Relaxed point defects in CaY4N4 (R3m)

Each is one defect in a periodic cell, named by the atoms that it adds and removes. Nearby atoms may have rearranged, and its site needn't be the most stable one. Unless it was free, the lattice is the bulk crystal's, which may come from another functional.

O in place of one N atom (Ca9N35OY36, net moment 3.7 μB), relaxed in r2SCAN:
81
Lattice="5.2295 9.0577 0 -10.459 0 0 0 -2.0128 14.5946" pbc="T T T"
Ca -6.97 0.002 0.123
Ca -3.489 0.002 0.123
Ca 0 -0.002 0.119
Ca -8.705 3.012 0.127
Ca -5.229 3.015 0.123
Ca -1.754 3.012 0.127
Ca -3.487 6.039 0.118
Ca 3.487 6.039 0.118
Ca 0 6.052 0.127
O 0 4.025 1.447
N -8.731 1.028 1.467
N -5.229 1.006 1.467
N -1.728 1.028 1.467
N -6.999 4.026 1.467
N -3.459 4.026 1.467
N -5.229 7.044 1.469
N -1.731 7.021 1.467
N 1.731 7.021 1.467
Y -6.972 2.012 2.821
Y -3.487 2.012 2.821
Y -5.229 5.032 2.815
Y -3.487 8.051 2.815
Y 0 8.052 2.821
Y 3.487 8.051 2.815
Y 0 1.97 2.854
Y -1.78 5.053 2.853
Y 1.78 5.053 2.853
N -6.974 -0.001 4.288
N -3.485 -0.001 4.288
N 0 0.012 4.269
N -5.229 3.021 4.288
N -1.731 3.026 4.271
N 1.731 3.026 4.271
N -3.475 6.032 4.269
N 0 6.024 4.27
N 3.475 6.032 4.269
Y -8.711 1.004 5.636
Y -5.229 1.006 5.628
Y -1.748 1.004 5.636
Y -6.968 4.022 5.636
Y -3.491 4.022 5.636
Y 0 4.026 5.628
Y -5.229 7.045 5.631
Y -1.743 7.051 5.635
Y 1.743 7.051 5.635
N -6.976 2.014 7.12
N -3.483 2.014 7.12
N 0 2.012 7.124
N -5.229 5.035 7.111
N -1.744 5.033 7.124
N 1.744 5.033 7.124
N 0 8.048 7.12
N -3.488 8.05 7.112
N 3.488 8.05 7.112
Y -6.971 0.001 8.423
Y -3.488 0.001 8.423
Y 0 0 8.42
Y -5.229 3.018 8.422
Y -1.743 3.019 8.42
Y 1.743 3.019 8.42
Y -3.486 6.039 8.419
Y 0 6.039 8.419
Y 3.486 6.039 8.419
N -8.716 1.006 9.993
N -5.229 1.006 9.988
N -1.743 1.006 9.993
N -6.972 4.026 9.99
N -3.487 4.026 9.99
N 0 4.026 9.997
N -5.229 7.046 9.989
N -1.744 7.046 9.992
N 1.744 7.046 9.992
Y -8.715 -1.006 11.203
Y -5.229 -1.006 11.205
Y -1.744 -1.006 11.203
Y -6.972 2.013 11.204
Y -3.487 2.013 11.204
Y 0 2.013 11.205
Y -5.229 5.032 11.2
Y -1.743 5.033 11.204
Y 1.743 5.033 11.204
